Relaxed structures: Fe6CN2

Hydrostatic pressure was applied to Fe6CN2. The atoms and the lattice relaxed at each pressure.

Fe6CN2 (P-31m), at 5 GPa, spin-polarized, relaxed in PBEsol (VASP):
{"group": "P-31m", "cell": {"a": 4.644, "c": 4.281}, "sites": [["C", "1a", 0, 0, 0], ["Fe", "6k", 0, 0.3346, 0.2501], ["N", "2d", "1/3", "2/3", 0.5]]}

Fe6CN2 (P-31m), at 10 GPa, spin-polarized, relaxed in PBEsol (VASP):
{"group": "P-31m", "cell": {"a": 4.602, "c": 4.282}, "sites": [["C", "1a", 0, 0, 0], ["Fe", "6k", 0, 0.3365, 0.2477], ["N", "2d", "1/3", "2/3", 0.5]]}

Fe6CN2 (P-31m), at 15 GPa, spin-polarized, relaxed in PBEsol (VASP):
{"group": "P-31m", "cell": {"a": 4.559, "c": 4.286}, "sites": [["C", "1a", 0, 0, 0], ["Fe", "6k", 0, 0.3387, 0.2453], ["N", "2d", "1/3", "2/3", 0.5]]}

Fe6CN2 (P-31m), at 20 GPa, spin-polarized, relaxed in PBEsol (VASP) (doubtful):
{"group": "P-31m", "cell": {"a": 4.506, "c": 4.304}, "sites": [["C", "1a", 0, 0, 0], ["Fe", "6k", 0, 0.3417, 0.2423], ["N", "2d", "1/3", "2/3", 0.5]]}
